Relaxed crystal structures

LaFeGeO5 (C2/c), relaxed in r2SCAN:
{"group": "C2/c", "cell": {"a": 6.775, "b": 9.158, "c": 7.016, "beta": 111.13}, "sites": [["La", "4e", 0, 0.1702, 0.75], ["Fe", "4b", 0, 0.5, 0], ["Ge", "4e", 0, 0.1817, 0.25], ["O", "4e", 0, 0.5718, 0.25], ["O", "8f", 0.1779, 0.0656, 0.4324], ["O", "8f", 0.1122, 0.2903, 0.1095]]}

LaCrGeO5 (C2/c), relaxed in r2SCAN:
{"group": "C2/c", "cell": {"a": 6.737, "b": 9.023, "c": 7.139, "beta": 112.38}, "sites": [["La", "4e", 0, 0.1733, 0.75], ["Cr", "4b", 0, 0.5, 0], ["Ge", "4e", 0, 0.1848, 0.25], ["O", "4e", 0, 0.5747, 0.25], ["O", "8f", 0.1855, 0.0663, 0.4282], ["O", "8f", 0.1062, 0.2944, 0.1072]]}

Co2GeO4 (I-42d), relaxed in r2SCAN:
{"group": "I-42d", "cell": {"a": 7.101, "c": 6.71}, "sites": [["Co", "8d", 0.147, 0.25, 0.125], ["Ge", "4b", 0, 0, 0.5], ["O", "16e", 0.2921, 0.4852, 0.1425]]}

CrGeO3(OH) (Cc), relaxed in r2SCAN:
{"group": "Cc", "cell": {"a": 5.883, "b": 8.662, "c": 5.478, "beta": 121.41}, "sites": [["Cr", "4a", 0, 0.8655, 0], ["Ge", "4a", 0.5249, 0.8754, 0.0415], ["O", "4a", 0.1846, 0.9973, 0.3627], ["O", "4a", 0.8462, 0.7343, 0.6716], ["O", "4a", 0.3279, 0.7494, 0.6778], ["O", "4a", 0.6647, 0.0185, 0.3486], ["H", "4a", 0.2429, 0.9035, 0.4912]]}

FeGeO3(OH) (Cc), relaxed in r2SCAN:
{"group": "Cc", "cell": {"a": 5.903, "b": 8.763, "c": 5.554, "beta": 121.58}, "sites": [["Fe", "4a", 0, 0.8598, 0], ["Ge", "4a", 0.5287, 0.8777, 0.049], ["O", "4a", 0.2001, 0.9977, 0.3765], ["O", "4a", 0.8535, 0.7338, 0.6813], ["O", "4a", 0.3333, 0.7469, 0.6949], ["O", "4a", 0.6704, 0.0175, 0.3597], ["H", "4a", 0.2506, 0.9058, 0.5004]]}

MnGeO4 (I41md), relaxed in HSE06:
{"group": "I4_1md", "cell": {"a": 6.201, "c": 5.742}, "sites": [["Mn", "4a", 0, 0, 0], ["Ge", "4a", 0, 0, 0.4988], ["O", "8b", 0, 0.3062, -0.0003], ["O", "8b", 0, 0.3063, 0.5004]]}

CrGeO3(OH) (P21), relaxed in r2SCAN:
{"group": "P2_1", "cell": {"a": 4.292, "b": 4.682, "c": 5.895, "beta": 90.59}, "sites": [["Cr", "2a", 0.7381, 0, 0.8697], ["Ge", "2a", 0.7429, 0.0185, 0.3887], ["O", "2a", 1, 0.3589, 0.867], ["O", "2a", 0.4843, 0.6549, 0.8659], ["O", "2a", 0.0256, 0.3366, 0.3812], ["O", "2a", 0.4834, 0.6824, 0.3785], ["H", "2a", 0.8064, 0.4828, 0.8622]]}

MnGeO3 (R3c), relaxed in r2SCAN:
{"group": "R3c", "cell": {"a": 5.132, "c": 12.961}, "sites": [["Mn", "6a", 0, 0, 0.285], ["Ge", "6a", 0, 0, 0.0141], ["O", "18b", 0.0685, 0.343, 0.0878]]}

Mn2GeO4 (I-42d), relaxed in r2SCAN:
{"group": "I-42d", "cell": {"a": 7.307, "c": 6.836}, "sites": [["Mn", "8d", 0.1539, 0.25, 0.125], ["Ge", "4b", 0, 0, 0.5], ["O", "16e", 0.2989, 0.4882, 0.1412]]}

Mn2GeO4 (I-42d), relaxed in HSE06:
{"group": "I-42d", "cell": {"a": 7.346, "c": 6.847}, "sites": [["Mn", "8d", 0.1562, 0.25, 0.125], ["Ge", "4b", 0, 0, 0.5], ["O", "16e", 0.3007, 0.489, 0.1413]]}

Mn2GeO4 (P-42m), relaxed in r2SCAN:
{"group": "P-42m", "cell": {"a": 4.781, "c": 4.241}, "sites": [["Mn", "2e", 0.5, 0, 0], ["Ge", "1b", 0.5, 0.5, 0.5], ["O", "4n", 0.2858, 0.2858, 0.2628]]}
